Relaxed surfaces of In13Sr19 (P4/m)

Miller indices refer to the conventional cell with roughly a = 8.6 Å, c = 16.6 Å. A slab's termination, or an adsorbate's site, needn't be the most stable one. Unless it was free, the lattice is the bulk crystal's, which may come from another functional.

A (001) slab (In13Sr19), relaxed in RPBE with the first 16 atoms held:
32
Lattice="8.8474 0 0 0 8.8474 0 0 0 30.5338" pbc="T T F"
Sr 2.727 1.468 12.424
Sr 7.38 2.727 12.424
Sr 1.468 6.121 12.424
Sr 6.121 7.38 12.424
In 4.424 4.424 14.196
In 0 0 14.426
Sr 5.957 1.568 16.023
Sr 1.568 2.891 16.023
Sr 7.28 5.957 16.023
Sr 2.891 7.28 16.023
Sr 0 0 18.515
In 3.402 1.038 18.515
In 7.809 3.402 18.515
Sr 4.424 4.424 18.515
In 1.038 5.445 18.515
In 5.445 7.809 18.515
Sr 2.707 1.426 7.836
Sr 7.421 2.707 7.836
Sr 1.426 6.14 7.836
Sr 6.14 7.421 7.836
In 0 0 9.98
In 5.407 1.144 10.031
In 1.144 3.44 10.031
In 7.703 5.407 10.031
In 3.44 7.703 10.031
Sr 4.424 4.424 10.325
Sr 5.974 1.548 21.016
Sr 1.548 2.873 21.016
Sr 7.3 5.974 21.016
Sr 2.873 7.3 21.016
In 0 0 21.967
In 4.424 4.424 21.961

A (001) slab with N added as an adsorbate (In13NSr19), relaxed in RPBE with the first 22 atoms held:
33
Lattice="8.8474 0 0 0 8.8474 0 0 0 30.5338" pbc="T T F"
In 0 0 7.317
In 4.424 4.424 7.323
Sr 5.974 1.548 8.268
Sr 1.548 2.873 8.268
Sr 7.3 5.974 8.268
Sr 2.873 7.3 8.268
Sr 0 0 10.769
In 3.402 1.038 10.769
In 7.809 3.402 10.769
Sr 4.424 4.424 10.769
In 1.038 5.445 10.769
In 5.445 7.809 10.769
Sr 5.957 1.568 13.261
Sr 1.568 2.891 13.261
Sr 7.28 5.957 13.261
Sr 2.891 7.28 13.261
In 0 0 14.857
In 4.424 4.424 15.088
Sr 2.727 1.468 16.86
Sr 7.38 2.727 16.86
Sr 1.468 6.121 16.86
Sr 6.121 7.38 16.86
Sr 4.353 4.401 18.938
In 8.799 0.068 18.981
In 1.099 3.327 19.2
In 7.705 5.461 19.178
In 3.452 7.676 19.292
In 5.529 1.167 19.364
Sr 2.705 1.396 21.404
N 7.698 5.474 21.446
Sr 1.186 6.042 21.504
Sr 6.24 7.344 21.548
Sr 7.406 3.109 21.622

A (001) slab with N added as an adsorbate (In13NSr19), relaxed in RPBE with the first 22 atoms held:
33
Lattice="8.8474 0 0 0 8.8474 0 0 0 30.5338" pbc="T T F"
In 0 0 7.317
In 4.424 4.424 7.323
Sr 5.974 1.548 8.268
Sr 1.548 2.873 8.268
Sr 7.3 5.974 8.268
Sr 2.873 7.3 8.268
Sr 0 0 10.769
In 3.402 1.038 10.769
In 7.809 3.402 10.769
Sr 4.424 4.424 10.769
In 1.038 5.445 10.769
In 5.445 7.809 10.769
Sr 5.957 1.568 13.261
Sr 1.568 2.891 13.261
Sr 7.28 5.957 13.261
Sr 2.891 7.28 13.261
In 0 0 14.857
In 4.424 4.424 15.088
Sr 2.727 1.468 16.86
Sr 7.38 2.727 16.86
Sr 1.468 6.121 16.86
Sr 6.121 7.38 16.86
In -0.001 0 19.035
Sr 4.425 4.423 19.119
In 5.347 1.161 19.207
In 1.162 3.502 19.207
In 7.686 5.347 19.207
In 3.502 7.685 19.207
N 0.001 0 21.443
Sr 2.301 1.162 21.376
Sr 7.686 2.3 21.377
Sr 1.163 6.547 21.377
Sr 6.547 7.686 21.377

A (001) slab with N added as an adsorbate (In13NSr19), relaxed in RPBE with the first 26 atoms held:
33
Lattice="8.8474 0 0 0 8.8474 0 0 0 30.5338" pbc="T T F"
Sr 2.707 1.426 6.586
Sr 7.421 2.707 6.586
Sr 1.426 6.14 6.586
Sr 6.14 7.421 6.586
In 0 0 8.73
In 5.407 1.144 8.781
In 1.144 3.44 8.781
In 7.703 5.407 8.781
In 3.44 7.703 8.781
Sr 4.424 4.424 9.075
Sr 2.727 1.468 11.174
Sr 7.38 2.727 11.174
Sr 1.468 6.121 11.174
Sr 6.121 7.38 11.174
In 4.424 4.424 12.946
In 0 0 13.176
Sr 5.957 1.568 14.773
Sr 1.568 2.891 14.773
Sr 7.28 5.957 14.773
Sr 2.891 7.28 14.773
Sr 0 0 17.265
In 3.402 1.038 17.265
In 7.809 3.402 17.265
Sr 4.424 4.424 17.265
In 1.038 5.445 17.265
In 5.445 7.809 17.265
Sr 2.798 7.318 19.631
Sr 6.293 1.362 19.695
Sr 1.546 2.822 19.654
Sr 7.473 6.332 19.709
N 8.332 8.716 19.812
In 4.63 4.434 20.634
In 0.36 0.107 21.741

A (001) slab (In13Sr19), relaxed in RPBE with the first 22 atoms held:
32
Lattice="8.8474 0 0 0 8.8474 0 0 0 30.5338" pbc="T T F"
In 0 0 7.317
In 4.424 4.424 7.323
Sr 5.974 1.548 8.268
Sr 1.548 2.873 8.268
Sr 7.3 5.974 8.268
Sr 2.873 7.3 8.268
Sr 0 0 10.769
In 3.402 1.038 10.769
In 7.809 3.402 10.769
Sr 4.424 4.424 10.769
In 1.038 5.445 10.769
In 5.445 7.809 10.769
Sr 5.957 1.568 13.261
Sr 1.568 2.891 13.261
Sr 7.28 5.957 13.261
Sr 2.891 7.28 13.261
In 0 0 14.857
In 4.424 4.424 15.088
Sr 2.727 1.468 16.86
Sr 7.38 2.727 16.86
Sr 1.468 6.121 16.86
Sr 6.121 7.38 16.86
Sr 4.424 4.425 18.952
In 5.427 1.138 19.238
In 1.142 3.416 19.241
In 7.708 5.429 19.242
In 3.411 7.709 19.245
In 8.836 8.844 19.256
Sr 2.711 1.426 21.426
Sr 7.424 2.703 21.414
Sr 1.416 6.137 21.426
Sr 6.137 7.426 21.42
